Relaxed structures from a DFT study of an adlayer of SiF on Si/Ti-terminated C54-TiSi2(131) (axes a < b < c)

They can include metastable forms and reference structures, such as a clean host or a free molecule. Learned potentials proposed many of the starting structures, and made any amorphous part.

A slab (F12Si60Ti24), relaxed in rev-vdW-DF2 with the first 36 atoms held:
96
Lattice="11.2998 0 0 -0.3276 9.7828 0 0 0 25" pbc="T T F"
Ti 2.534 0.134 6.02
Si -0.004 1.211 6
Si 8.731 2.317 6.04
Ti 6.192 3.394 6.02
Si 3.653 4.472 6
Si 1.088 5.578 6.04
Ti 9.849 6.655 6.02
Si 7.311 7.733 6
Si 4.746 8.839 6.04
Si 6.667 0.95 6.575
Si 4.103 2.057 6.615
Ti 1.564 3.134 6.596
Si 10.325 4.211 6.575
Si 7.76 5.317 6.615
Ti 5.221 6.395 6.596
Si 2.682 7.472 6.575
Si 0.117 8.578 6.615
Ti 8.879 9.656 6.596
Si 4.083 0.167 8.302
Si 1.518 1.274 8.342
Ti 10.279 2.351 8.322
Si 7.74 3.428 8.302
Si 5.175 4.535 8.342
Ti 2.636 5.612 8.322
Si 0.098 6.689 8.302
Si 8.832 7.796 8.342
Ti 6.294 8.873 8.322
Si 8.189 1.013 8.918
Ti 5.651 2.09 8.898
Si 3.112 3.168 8.878
Si 0.547 4.274 8.918
Ti 9.308 5.351 8.898
Si 6.769 6.428 8.878
Si 4.204 7.535 8.918
Ti 1.666 8.612 8.898
Si 10.427 9.69 8.878
Ti 3.078 1.313 10.61
Si 0.527 2.382 10.594
Si 9.294 3.448 10.581
Ti 6.696 4.578 10.617
Si 4.175 5.633 10.576
Si 7.809 8.938 10.617
Si 5.571 0.259 10.71
Si 1.585 6.765 10.659
Ti 10.361 7.861 10.702
Si 3.174 8.648 11.15
Si 7.181 2.119 11.205
Si 10.838 5.393 11.195
Si 8.235 6.547 11.236
Ti 9.722 1.033 11.322
Si 4.607 3.241 11.261
Ti 2.087 4.329 11.269
Ti 5.736 7.571 11.277
Si 0.667 9.761 11.26
Si 8.321 4.493 12.57
Si 2.092 2.373 12.822
Ti 3.113 6.767 12.814
Si 4.61 1.294 12.93
Ti 10.82 3.503 12.916
Si 0.607 7.824 12.887
Ti 7.122 0.253 13.002
Si 5.54 5.718 12.958
Si 9.26 8.987 13.112
Si 0.015 1.03 13.368
Si 7.318 7.54 13.41
Si 8.665 2.248 13.539
Ti 6.213 3.348 13.453
Si 4.623 8.635 13.478
Si 3.645 4.296 13.607
Ti 9.775 6.381 13.603
Si 1.044 5.451 13.653
Ti 2.105 9.765 13.759
Si 7.346 5.476 14.771
Si 9.419 4.215 15.021
Si 2.448 7.239 15.15
Si 6.982 1.686 15.249
Si 1.068 1.696 15.323
Si 1.895 3.861 15.255
Si 9.903 8.507 15.329
Si 4.785 3.041 15.513
Si 5.584 9.38 15.465
Si -0.056 6.511 15.656
Si 3.84 0.898 15.785
Si 0.849 8.874 15.888
F 6.871 5.893 16.254
F 9.772 3.799 16.534
F 3.305 7.025 16.501
F 8.808 8.699 16.492
F 0.278 1.511 16.736
F 7.729 1.872 16.668
F 6.088 8.503 16.702
F 1.985 4.428 16.766
F 4.922 3.898 16.867
F -0.204 6.08 17.196
F 3.51 0.746 17.367
F 1.065 8.909 17.479

A slab (F14Si62Ti24), relaxed in rev-vdW-DF2 with the first 36 atoms held:
100
Lattice="11.2998 0 0 -0.3276 9.7828 0 0 0 25" pbc="T T F"
Ti 2.534 0.134 6.02
Si -0.004 1.211 6
Si 8.731 2.317 6.04
Ti 6.192 3.394 6.02
Si 3.653 4.472 6
Si 1.088 5.578 6.04
Ti 9.849 6.655 6.02
Si 7.311 7.733 6
Si 4.746 8.839 6.04
Si 6.667 0.95 6.575
Si 4.103 2.057 6.615
Ti 1.564 3.134 6.596
Si 10.325 4.211 6.575
Si 7.76 5.317 6.615
Ti 5.221 6.395 6.596
Si 2.682 7.472 6.575
Si 0.117 8.578 6.615
Ti 8.879 9.656 6.596
Si 4.083 0.167 8.302
Si 1.518 1.274 8.342
Ti 10.279 2.351 8.322
Si 7.74 3.428 8.302
Si 5.175 4.535 8.342
Ti 2.636 5.612 8.322
Si 0.098 6.689 8.302
Si 8.832 7.796 8.342
Ti 6.294 8.873 8.322
Si 8.189 1.013 8.918
Ti 5.651 2.09 8.898
Si 3.112 3.168 8.878
Si 0.547 4.274 8.918
Ti 9.308 5.351 8.898
Si 6.769 6.428 8.878
Si 4.204 7.535 8.918
Ti 1.666 8.612 8.898
Si 10.427 9.69 8.878
Si 5.603 0.216 10.636
Ti 3.065 1.336 10.63
Si 0.505 2.416 10.622
Ti 6.734 4.579 10.648
Si 4.186 5.671 10.599
Si 1.574 6.748 10.636
Si 7.829 8.902 10.568
Si 9.254 3.495 10.677
Ti 10.357 7.838 10.665
Si 0.961 0.005 11.143
Si 3.187 8.642 11.069
Ti 9.732 1.039 11.226
Si 7.19 2.121 11.212
Si 4.62 3.285 11.196
Ti 2.091 4.329 11.222
Si 10.846 5.346 11.241
Si 8.292 6.48 11.216
Ti 5.757 7.572 11.269
Si 0.618 7.82 12.739
Si 4.617 1.394 12.782
Si 2.015 2.443 12.873
Si 8.233 4.58 12.911
Si 5.707 5.7 12.936
Ti 3.176 6.823 12.88
Si 9.213 8.953 12.875
Ti 7.091 0.243 13.018
Ti 10.851 3.493 13.154
Si 4.555 8.862 13.255
Si 0.018 0.946 13.355
Si 8.709 2.193 13.398
Si 3.664 4.378 13.393
Ti 2.159 9.778 13.377
Si 1.091 5.499 13.511
Si 7.357 7.486 13.546
Ti 6.061 3.29 13.606
Ti 9.849 6.529 13.675
Si 2.022 7.705 14.944
Si 3.689 1.218 15.131
Si 7.172 1.576 15.136
Si 4.464 7.009 15.066
Si 10.106 8.926 15.095
Si 6.153 8.763 15.167
Si 1.71 3.954 15.253
Si 9.606 4.398 15.328
Si 0.048 2.234 15.49
Si 1.228 0.192 15.599
Si 4.22 3.403 15.555
Si 8.087 6.364 15.596
Si 7.189 4.223 15.705
Si -0.023 6.918 15.744
F 8.92 9.319 16.125
F 4.862 5.958 16.234
F 4.586 0.476 16.291
F 3.243 7.769 16.286
F 1.618 4.899 16.593
F 7.543 1.484 16.689
F 10.322 2.054 16.733
F 10.235 4.581 16.838
F 6.359 8.742 16.762
F 4.225 3.679 17.137
F 8.329 6.932 17.079
F 1.368 9.758 17.145
F 6.918 4.002 17.281
F -0.138 6.99 17.337

A slab (F14Si62Ti24), relaxed in rev-vdW-DF2 with the first 36 atoms held:
100
Lattice="11.2998 0 0 -0.3276 9.7828 0 0 0 25" pbc="T T F"
Ti 2.534 0.134 6.02
Si -0.004 1.211 6
Si 8.731 2.317 6.04
Ti 6.192 3.394 6.02
Si 3.653 4.472 6
Si 1.088 5.578 6.04
Ti 9.849 6.655 6.02
Si 7.311 7.733 6
Si 4.746 8.839 6.04
Si 6.667 0.95 6.575
Si 4.103 2.057 6.615
Ti 1.564 3.134 6.596
Si 10.325 4.211 6.575
Si 7.76 5.317 6.615
Ti 5.221 6.395 6.596
Si 2.682 7.472 6.575
Si 0.117 8.578 6.615
Ti 8.879 9.656 6.596
Si 4.083 0.167 8.302
Si 1.518 1.274 8.342
Ti 10.279 2.351 8.322
Si 7.74 3.428 8.302
Si 5.175 4.535 8.342
Ti 2.636 5.612 8.322
Si 0.098 6.689 8.302
Si 8.832 7.796 8.342
Ti 6.294 8.873 8.322
Si 8.189 1.013 8.918
Ti 5.651 2.09 8.898
Si 3.112 3.168 8.878
Si 0.547 4.274 8.918
Ti 9.308 5.351 8.898
Si 6.769 6.428 8.878
Si 4.204 7.535 8.918
Ti 1.666 8.612 8.898
Si 10.427 9.69 8.878
Si 5.615 0.195 10.591
Ti 3.061 1.331 10.634
Si 0.499 2.408 10.613
Ti 6.723 4.58 10.65
Si 4.176 5.656 10.579
Si 7.831 8.902 10.594
Si 9.222 3.508 10.685
Si 1.572 6.753 10.662
Ti 10.366 7.854 10.68
Si 3.179 8.642 11.131
Si 7.187 2.113 11.176
Si 4.628 3.258 11.165
Ti 2.091 4.309 11.238
Si 10.826 5.368 11.168
Si 0.952 0.027 11.252
Ti 9.726 1.064 11.268
Si 8.283 6.499 11.251
Ti 5.74 7.561 11.255
Si 4.738 1.229 12.655
Si 0.65 7.908 12.83
Si 8.267 4.565 12.935
Si 5.661 5.681 12.896
Ti 3.077 6.735 12.896
Si 9.241 8.982 12.897
Ti 7.103 0.17 12.961
Si 1.915 2.471 12.953
Ti 10.751 3.475 12.964
Si 3.657 4.247 13.344
Si 0.952 5.416 13.376
Si 4.579 8.657 13.383
Si 0.012 1.061 13.53
Si 8.607 2.142 13.477
Ti 6.103 3.262 13.523
Ti 2.613 0.091 13.63
Ti 9.815 6.626 13.602
Si 7.304 7.438 13.594
Si 3.854 2.21 14.726
Si 2.008 7.704 15.042
Si 6.533 1.434 15.161
Si 3.678 5.736 15.17
Si 10.056 8.665 15.18
Si 6.016 8.854 15.284
Si 0.379 4.274 15.416
Si 9.642 3.1 15.465
Si 1.002 0.098 15.555
Si 8.457 6.137 15.582
Si 7.393 3.897 15.721
Si 5.949 5.905 15.662
Si 0.133 6.538 15.875
Si 3.851 9.648 15.898
F 3.782 2.838 16.218
F 8.929 9.148 16.223
F 1.287 3.234 16.261
F 3.103 8.104 16.535
F 7.238 1.403 16.631
F 9.999 2.023 16.617
F 2.929 5.426 16.576
F 6.585 8.504 16.759
F 1.172 0.609 17.063
F 8.623 6.491 17.145
F 7.075 3.806 17.306
F 5.755 6.099 17.26
F 4.095 0.483 17.375
F -0.054 6.924 17.434

A slab (F14Si62Ti24), relaxed in rev-vdW-DF2 with the first 36 atoms held:
100
Lattice="11.2998 0 0 -0.3276 9.7828 0 0 0 25" pbc="T T F"
Ti 2.534 0.134 6.02
Si -0.004 1.211 6
Si 8.731 2.317 6.04
Ti 6.192 3.394 6.02
Si 3.653 4.472 6
Si 1.088 5.578 6.04
Ti 9.849 6.655 6.02
Si 7.311 7.733 6
Si 4.746 8.839 6.04
Si 6.667 0.95 6.575
Si 4.103 2.057 6.615
Ti 1.564 3.134 6.596
Si 10.325 4.211 6.575
Si 7.76 5.317 6.615
Ti 5.221 6.395 6.596
Si 2.682 7.472 6.575
Si 0.117 8.578 6.615
Ti 8.879 9.656 6.596
Si 4.083 0.167 8.302
Si 1.518 1.274 8.342
Ti 10.279 2.351 8.322
Si 7.74 3.428 8.302
Si 5.175 4.535 8.342
Ti 2.636 5.612 8.322
Si 0.098 6.689 8.302
Si 8.832 7.796 8.342
Ti 6.294 8.873 8.322
Si 8.189 1.013 8.918
Ti 5.651 2.09 8.898
Si 3.112 3.168 8.878
Si 0.547 4.274 8.918
Ti 9.308 5.351 8.898
Si 6.769 6.428 8.878
Si 4.204 7.535 8.918
Ti 1.666 8.612 8.898
Si 10.427 9.69 8.878
Si 5.612 0.211 10.635
Ti 3.064 1.333 10.63
Si 0.502 2.414 10.619
Si 4.188 5.678 10.598
Si 1.571 6.753 10.64
Si 7.818 8.913 10.588
Si 9.24 3.497 10.675
Ti 6.726 4.59 10.662
Ti 10.356 7.842 10.668
Si 0.961 0.011 11.142
Si 3.185 8.643 11.068
Ti 9.734 1.037 11.239
Si 7.176 2.125 11.172
Si 4.617 3.282 11.197
Ti 2.084 4.331 11.216
Si 10.833 5.344 11.231
Si 8.286 6.494 11.209
Ti 5.77 7.568 11.292
Si 0.603 7.84 12.747
Si 4.653 1.397 12.791
Si 2.008 2.445 12.877
Si 8.218 4.595 12.895
Ti 3.182 6.844 12.898
Si 9.222 8.933 12.883
Ti 7.103 0.256 12.992
Si 5.691 5.714 12.989
Ti 10.867 3.518 13.16
Si 4.566 8.889 13.217
Si 8.688 2.198 13.289
Si 3.65 4.386 13.304
Ti 2.499 0.001 13.375
Si 0.014 0.943 13.37
Si 1.089 5.519 13.449
Ti 5.997 3.333 13.64
Si 7.354 7.508 13.574
Ti 9.846 6.497 13.732
Si 1.982 7.702 14.935
Si 3.802 1.242 15.08
Si 4.466 7.137 15.084
Si 10.136 8.94 15.1
Si 1.543 4.016 15.247
Si 6.142 8.851 15.189
Si 9.511 4.311 15.347
Si 7.77 2.55 15.386
Si 0.079 2.194 15.508
Si 1.288 0.189 15.616
Si 3.886 3.461 15.551
Si 8.09 6.361 15.589
Si 6.49 4.661 15.747
Si -0.027 6.896 15.803
F 8.934 9.4 16.081
F 4.678 0.541 16.272
F 4.928 6.032 16.273
F 3.272 7.774 16.308
F 1.284 5.013 16.553
F 7.609 1.706 16.733
F 10.389 2.049 16.787
F 6.443 8.916 16.763
F 9.948 4.542 16.91
F 3.916 3.81 17.131
F 8.287 6.966 17.064
F 1.436 9.756 17.157
F 6.511 4.303 17.323
F -0.198 7.039 17.388

A slab (F14Si62Ti24), relaxed in rev-vdW-DF2 with the first 36 atoms held:
100
Lattice="11.2998 0 0 -0.3276 9.7828 0 0 0 25" pbc="T T F"
Ti 2.534 0.134 6.02
Si -0.004 1.211 6
Si 8.731 2.317 6.04
Ti 6.192 3.394 6.02
Si 3.653 4.472 6
Si 1.088 5.578 6.04
Ti 9.849 6.655 6.02
Si 7.311 7.733 6
Si 4.746 8.839 6.04
Si 6.667 0.95 6.575
Si 4.103 2.057 6.615
Ti 1.564 3.134 6.596
Si 10.325 4.211 6.575
Si 7.76 5.317 6.615
Ti 5.221 6.395 6.596
Si 2.682 7.472 6.575
Si 0.117 8.578 6.615
Ti 8.879 9.656 6.596
Si 4.083 0.167 8.302
Si 1.518 1.274 8.342
Ti 10.279 2.351 8.322
Si 7.74 3.428 8.302
Si 5.175 4.535 8.342
Ti 2.636 5.612 8.322
Si 0.098 6.689 8.302
Si 8.832 7.796 8.342
Ti 6.294 8.873 8.322
Si 8.189 1.013 8.918
Ti 5.651 2.09 8.898
Si 3.112 3.168 8.878
Si 0.547 4.274 8.918
Ti 9.308 5.351 8.898
Si 6.769 6.428 8.878
Si 4.204 7.535 8.918
Ti 1.666 8.612 8.898
Si 10.427 9.69 8.878
Si 5.593 0.214 10.602
Si 0.51 2.392 10.601
Si 9.269 3.437 10.596
Ti 6.716 4.582 10.624
Si 4.173 5.66 10.589
Si 7.817 8.938 10.591
Ti 3.061 1.333 10.66
Si 1.579 6.759 10.676
Ti 10.362 7.857 10.691
Si 3.183 8.628 11.145
Si 7.185 2.116 11.166
Si 4.622 3.27 11.189
Ti 2.083 4.313 11.239
Si 10.842 5.364 11.167
Si 8.252 6.553 11.217
Ti 5.739 7.586 11.244
Si 0.648 9.767 11.205
Ti 9.735 1.036 11.315
Si 8.331 4.535 12.604
Si 4.742 1.236 12.689
Ti 7.094 0.214 12.933
Si 5.652 5.717 12.893
Si 0.592 7.847 12.852
Si 1.927 2.479 12.957
Ti 10.747 3.498 12.952
Ti 3.103 6.745 12.956
Si 9.239 8.923 12.952
Si 3.638 4.278 13.346
Si 0.993 5.399 13.418
Si 4.604 8.665 13.411
Si 0.069 1 13.529
Ti 6.169 3.314 13.54
Si 7.256 7.556 13.508
Si 8.584 2.124 13.561
Ti 2.576 0.075 13.681
Ti 9.699 6.509 13.724
Si 3.85 2.281 14.715
Si 8.263 4.405 14.94
Si 1.936 7.626 15.044
Si 10.235 2.241 15.231
Si 3.799 5.806 15.222
Si 6.604 1.619 15.272
Si 9.989 8.515 15.28
Si 5.912 9.082 15.313
Si 0.35 4.253 15.41
Si 0.619 9.773 15.591
Si 5.959 5.015 15.661
Si 7.8 6.603 15.66
Si 3.697 9.65 15.943
Si 0.061 6.481 15.984
F 3.693 2.848 16.22
F 8.85 9.136 16.264
F 1.263 3.378 16.432
F 8.716 3.899 16.436
F 2.994 5.501 16.604
F 3.119 8.122 16.61
F 6.391 8.353 16.703
F 7.205 1.733 16.763
F 10.16 1.831 16.778
F 1.184 0.459 17.108
F 5.952 4.455 17.179
F 8.3 6.706 17.189
F 3.999 0.565 17.387
F -0.116 6.814 17.555

A slab (F16Si64Ti24), relaxed in rev-vdW-DF2 with the first 36 atoms held:
104
Lattice="11.2998 0 0 -0.3276 9.7828 0 0 0 25" pbc="T T F"
Ti 2.534 0.134 6.02
Si -0.004 1.211 6
Si 8.731 2.317 6.04
Ti 6.192 3.394 6.02
Si 3.653 4.472 6
Si 1.088 5.578 6.04
Ti 9.849 6.655 6.02
Si 7.311 7.733 6
Si 4.746 8.839 6.04
Si 6.667 0.95 6.575
Si 4.103 2.057 6.615
Ti 1.564 3.134 6.596
Si 10.325 4.211 6.575
Si 7.76 5.317 6.615
Ti 5.221 6.395 6.596
Si 2.682 7.472 6.575
Si 0.117 8.578 6.615
Ti 8.879 9.656 6.596
Si 4.083 0.167 8.302
Si 1.518 1.274 8.342
Ti 10.279 2.351 8.322
Si 7.74 3.428 8.302
Si 5.175 4.535 8.342
Ti 2.636 5.612 8.322
Si 0.098 6.689 8.302
Si 8.832 7.796 8.342
Ti 6.294 8.873 8.322
Si 8.189 1.013 8.918
Ti 5.651 2.09 8.898
Si 3.112 3.168 8.878
Si 0.547 4.274 8.918
Ti 9.308 5.351 8.898
Si 6.769 6.428 8.878
Si 4.204 7.535 8.918
Ti 1.666 8.612 8.898
Si 10.427 9.69 8.878
Si 0.533 2.393 10.549
Si 9.253 3.478 10.618
Si 4.161 5.676 10.631
Si 7.795 8.943 10.57
Si 5.544 0.246 10.696
Ti 3.075 1.325 10.681
Ti 6.722 4.603 10.651
Si 1.588 6.768 10.686
Ti 10.364 7.869 10.683
Si 7.163 2.103 11.056
Si 4.638 3.264 11.14
Si 10.85 5.387 11.142
Ti 9.767 1.027 11.198
Si 8.255 6.552 11.191
Si 3.188 8.599 11.214
Si 0.667 9.747 11.191
Ti 2.093 4.309 11.268
Ti 5.727 7.59 11.257
Si 1.909 2.375 12.831
Si 8.29 4.651 12.757
Ti 7.13 0.343 12.937
Si 4.673 1.407 12.883
Ti 10.826 3.48 12.874
Si 5.646 5.681 12.933
Si 0.516 7.84 12.919
Si 9.217 9.019 12.927
Si 8.638 2.312 13.049
Ti 3.143 6.796 13.163
Si 7.254 7.657 13.326
Si 3.674 4.13 13.359
Si 0.994 5.464 13.394
Si 0.005 0.999 13.48
Si 4.661 8.851 13.505
Ti 6.277 3.343 13.723
Ti 2.149 9.758 13.721
Ti 9.599 6.535 13.855
Si 2.892 2.288 15.037
Si 10.851 4.676 15.134
Si 5.07 7.101 15.119
Si 10.143 2.333 15.151
Si 9.658 8.846 15.213
Si 7.832 1.934 15.304
Si 8.246 4.576 15.274
Si 3.436 5.343 15.322
Si 6.212 0.141 15.383
Si 1.917 7.649 15.36
Si 7.519 6.835 15.577
Si 0.5 9.701 15.601
Si 5.825 4.898 15.738
Si 3.843 0.182 15.792
Si 5.125 2.37 15.813
Si 11.028 7.055 15.909
F 1.801 2.693 16.16
F 8.789 9.416 16.445
F 0.144 4.633 16.645
F 10.625 2.105 16.676
F 4.695 7.535 16.651
F 2.764 5.096 16.753
F 6.316 9.319 16.809
F 7.721 1.938 16.934
F 8.589 4.453 16.877
F 2.324 7.667 16.947
F 7.726 7.16 17.128
F 0.994 0.235 17.159
F 3.68 0.191 17.379
F 5.1 2.515 17.414
F 5.899 4.934 17.35
F 10.703 7.061 17.475

A slab (F16Si64Ti24), relaxed in rev-vdW-DF2 with the first 36 atoms held:
104
Lattice="11.2998 0 0 -0.3276 9.7828 0 0 0 25" pbc="T T F"
Ti 2.534 0.134 6.02
Si -0.004 1.211 6
Si 8.731 2.317 6.04
Ti 6.192 3.394 6.02
Si 3.653 4.472 6
Si 1.088 5.578 6.04
Ti 9.849 6.655 6.02
Si 7.311 7.733 6
Si 4.746 8.839 6.04
Si 6.667 0.95 6.575
Si 4.103 2.057 6.615
Ti 1.564 3.134 6.596
Si 10.325 4.211 6.575
Si 7.76 5.317 6.615
Ti 5.221 6.395 6.596
Si 2.682 7.472 6.575
Si 0.117 8.578 6.615
Ti 8.879 9.656 6.596
Si 4.083 0.167 8.302
Si 1.518 1.274 8.342
Ti 10.279 2.351 8.322
Si 7.74 3.428 8.302
Si 5.175 4.535 8.342
Ti 2.636 5.612 8.322
Si 0.098 6.689 8.302
Si 8.832 7.796 8.342
Ti 6.294 8.873 8.322
Si 8.189 1.013 8.918
Ti 5.651 2.09 8.898
Si 3.112 3.168 8.878
Si 0.547 4.274 8.918
Ti 9.308 5.351 8.898
Si 6.769 6.428 8.878
Si 4.204 7.535 8.918
Ti 1.666 8.612 8.898
Si 10.427 9.69 8.878
Ti 3.074 1.327 10.627
Si 0.513 2.415 10.629
Ti 6.723 4.588 10.646
Si 4.175 5.662 10.59
Si 7.811 8.919 10.553
Si 5.579 0.247 10.67
Si 9.234 3.497 10.67
Si 1.566 6.754 10.667
Ti 10.377 7.848 10.668
Si 3.189 8.623 11.08
Si 0.654 9.781 11.122
Si 7.18 2.121 11.18
Si 4.622 3.261 11.219
Si 10.828 5.357 11.206
Si 8.282 6.502 11.206
Ti 5.76 7.57 11.23
Ti 9.749 1.038 11.255
Ti 2.085 4.312 11.26
Si 0.628 7.932 12.84
Si 9.164 8.875 12.805
Ti 7.122 0.231 12.928
Si 4.563 1.405 12.868
Si 2.018 2.342 12.892
Si 8.191 4.576 12.878
Ti 3.171 6.829 12.918
Si 5.653 5.722 12.978
Ti 10.866 3.54 13.073
Si 4.597 8.867 13.163
Si 8.686 2.182 13.303
Si 3.608 4.382 13.342
Si -0.012 0.842 13.385
Si 1.02 5.613 13.454
Si 7.242 7.505 13.581
Ti 9.788 6.484 13.694
Ti 5.983 3.296 13.805
Ti 2.219 9.739 13.794
Si 4.593 7.27 15.004
Si 9.988 8.803 15.027
Si 1.491 3.955 15.053
Si 6.279 9.045 15.243
Si -0.024 2.156 15.302
Si 9.585 4.354 15.304
Si 2.193 7.172 15.295
Si 7.891 2.683 15.407
Si 3.948 3.446 15.486
Si 5.503 1.471 15.558
Si 8.112 6.373 15.582
Si 2.349 1.702 15.727
Si 6.421 4.818 15.823
Si -0.162 6.754 15.762
Si 0.833 9.107 15.803
Si 3.784 9.293 15.949
F 8.916 9.344 16.103
F 5.158 6.192 16.272
F 1.17 4.523 16.551
F 8.051 1.821 16.749
F 10.63 1.863 16.742
F 2.571 6.639 16.802
F 6.577 8.789 16.815
F 3.887 4.154 16.933
F 9.936 4.412 16.9
F 8.354 6.923 17.073
F 5.546 1.778 17.16
F 2.385 1.717 17.348
F 10.974 6.715 17.349
F 6.552 4.375 17.366
F 0.842 9.236 17.402
F 3.639 9.263 17.543

A slab (F16Si64Ti24), relaxed in rev-vdW-DF2 with the first 36 atoms held:
104
Lattice="11.2998 0 0 -0.3276 9.7828 0 0 0 25" pbc="T T F"
Ti 2.534 0.134 6.02
Si -0.004 1.211 6
Si 8.731 2.317 6.04
Ti 6.192 3.394 6.02
Si 3.653 4.472 6
Si 1.088 5.578 6.04
Ti 9.849 6.655 6.02
Si 7.311 7.733 6
Si 4.746 8.839 6.04
Si 6.667 0.95 6.575
Si 4.103 2.057 6.615
Ti 1.564 3.134 6.596
Si 10.325 4.211 6.575
Si 7.76 5.317 6.615
Ti 5.221 6.395 6.596
Si 2.682 7.472 6.575
Si 0.117 8.578 6.615
Ti 8.879 9.656 6.596
Si 4.083 0.167 8.302
Si 1.518 1.274 8.342
Ti 10.279 2.351 8.322
Si 7.74 3.428 8.302
Si 5.175 4.535 8.342
Ti 2.636 5.612 8.322
Si 0.098 6.689 8.302
Si 8.832 7.796 8.342
Ti 6.294 8.873 8.322
Si 8.189 1.013 8.918
Ti 5.651 2.09 8.898
Si 3.112 3.168 8.878
Si 0.547 4.274 8.918
Ti 9.308 5.351 8.898
Si 6.769 6.428 8.878
Si 4.204 7.535 8.918
Ti 1.666 8.612 8.898
Si 10.427 9.69 8.878
Si 5.574 0.182 10.605
Si 0.522 2.405 10.592
Si 4.179 5.686 10.597
Si 1.582 6.737 10.635
Si 7.83 8.911 10.566
Ti 3.059 1.329 10.671
Si 9.248 3.523 10.682
Ti 6.719 4.599 10.672
Ti 10.383 7.855 10.673
Si 7.163 2.077 11.037
Si 4.611 3.285 11.144
Si 3.181 8.607 11.114
Si 0.954 0.023 11.247
Ti 9.729 1.059 11.193
Ti 2.092 4.326 11.213
Si 10.837 5.374 11.217
Si 8.296 6.505 11.172
Ti 5.75 7.56 11.282
Si 4.684 1.352 12.725
Si 0.741 7.815 12.761
Ti 7.09 0.258 12.938
Si 1.946 2.48 12.92
Si 8.184 4.718 12.949
Ti 3.138 6.715 12.934
Si 9.25 9.021 12.887
Si 5.669 5.682 12.987
Si 8.516 2.332 13.085
Ti 10.746 3.591 13.12
Si 11.245 1.095 13.346
Si 3.678 4.214 13.264
Si 7.418 7.559 13.406
Si 4.511 8.803 13.361
Si 0.99 5.531 13.645
Ti 2.393 0.081 13.689
Ti 9.874 6.575 13.704
Ti 6.068 3.282 13.831
Si 10.87 8.904 14.74
Si 4.274 1.523 15.008
Si 4.494 7.057 15.021
Si 6.236 8.753 15.097
Si 7.827 1.2 15.197
Si 9.977 2.278 15.195
Si 1.016 3.622 15.219
Si 2.774 5.366 15.345
Si 9.461 4.72 15.457
Si 8.104 6.758 15.573
Si 2.028 1.626 15.729
Si 6.098 5.537 15.826
Si 0.222 6.848 15.784
Si 7.553 3.396 15.948
Si 4.278 3.655 15.902
Si 1.988 8.516 15.865
F 10.273 9.467 16.149
F 5.011 0.702 16.22
F 3.684 7.946 16.363
F 8.085 0.586 16.689
F 10.471 2.102 16.726
F 0.635 4.202 16.702
F 6.163 8.56 16.702
F 2.531 5.834 16.906
F 8.509 7.516 16.923
F 9.641 4.863 17.076
F 2.108 1.577 17.332
F -0.135 6.807 17.338
F 5.917 5.584 17.442
F 1.707 8.867 17.405
F 7.366 3.248 17.532
F 4.438 3.35 17.473

A slab (F18Si66Ti24), relaxed in rev-vdW-DF2 with the first 36 atoms held:
108
Lattice="11.2998 0 0 -0.3276 9.7828 0 0 0 25" pbc="T T F"
Ti 2.534 0.134 6.02
Si -0.004 1.211 6
Si 8.731 2.317 6.04
Ti 6.192 3.394 6.02
Si 3.653 4.472 6
Si 1.088 5.578 6.04
Ti 9.849 6.655 6.02
Si 7.311 7.733 6
Si 4.746 8.839 6.04
Si 6.667 0.95 6.575
Si 4.103 2.057 6.615
Ti 1.564 3.134 6.596
Si 10.325 4.211 6.575
Si 7.76 5.317 6.615
Ti 5.221 6.395 6.596
Si 2.682 7.472 6.575
Si 0.117 8.578 6.615
Ti 8.879 9.656 6.596
Si 4.083 0.167 8.302
Si 1.518 1.274 8.342
Ti 10.279 2.351 8.322
Si 7.74 3.428 8.302
Si 5.175 4.535 8.342
Ti 2.636 5.612 8.322
Si 0.098 6.689 8.302
Si 8.832 7.796 8.342
Ti 6.294 8.873 8.322
Si 8.189 1.013 8.918
Ti 5.651 2.09 8.898
Si 3.112 3.168 8.878
Si 0.547 4.274 8.918
Ti 9.308 5.351 8.898
Si 6.769 6.428 8.878
Si 4.204 7.535 8.918
Ti 1.666 8.612 8.898
Si 10.427 9.69 8.878
Si 0.517 2.419 10.604
Si 4.174 5.68 10.604
Si 7.832 8.941 10.604
Si 5.553 0.249 10.686
Ti 3.061 1.339 10.663
Si 9.21 3.51 10.686
Ti 6.719 4.6 10.663
Si 1.568 6.771 10.686
Ti 10.376 7.862 10.663
Si 0.972 0.003 11.136
Si 7.161 2.098 11.124
Si 4.63 3.264 11.136
Si 10.819 5.359 11.124
Si 8.287 6.525 11.136
Si 3.176 8.62 11.125
Ti 9.737 1.058 11.249
Ti 2.094 4.319 11.249
Ti 5.752 7.58 11.249
Si 4.561 1.43 12.88
Si 8.218 4.691 12.88
Si 0.576 7.952 12.88
Ti 7.111 0.279 12.967
Si 2.045 2.422 12.961
Ti 10.768 3.54 12.966
Si 5.702 5.684 12.961
Ti 3.126 6.801 12.967
Si 9.359 8.944 12.961
Si 0.079 0.972 13.305
Si 8.552 2.316 13.301
Si 3.737 4.233 13.305
Si 0.91 5.577 13.302
Si 7.394 7.494 13.305
Si 4.567 8.837 13.302
Ti 6.113 3.258 13.862
Ti 9.77 6.518 13.862
Ti 2.128 9.779 13.862
Si 8.701 0.533 14.919
Si 1.058 3.795 14.919
Si 4.715 7.056 14.92
Si 10.442 2.233 15.15
Si 2.801 5.494 15.151
Si 6.458 8.755 15.151
Si 5.59 1.305 15.41
Si 9.246 4.566 15.411
Si 1.604 7.827 15.411
Si 0.613 0.145 15.696
Si 4.271 3.406 15.697
Si 7.928 6.666 15.697
Si 2.296 2.129 15.919
Si 5.953 5.389 15.921
Si 9.612 8.649 15.917
Si 7.49 3.083 16.017
Si -0.152 6.345 16.016
Si 3.505 9.607 16.016
F 8.19 1.49 16.462
F 0.545 4.75 16.461
F 4.203 8.012 16.461
F 10.493 2.356 16.779
F 2.849 5.616 16.78
F 6.507 8.877 16.78
F 5.909 1.456 17.032
F 9.564 4.716 17.033
F 1.922 7.978 17.033
F 0.807 0.277 17.3
F 4.465 3.537 17.301
F 8.122 6.798 17.301
F 3.626 0.276 17.536
F 2.037 2.422 17.482
F 7.283 3.536 17.537
F 5.693 5.684 17.485
F 10.94 6.796 17.536
F 9.353 8.943 17.481
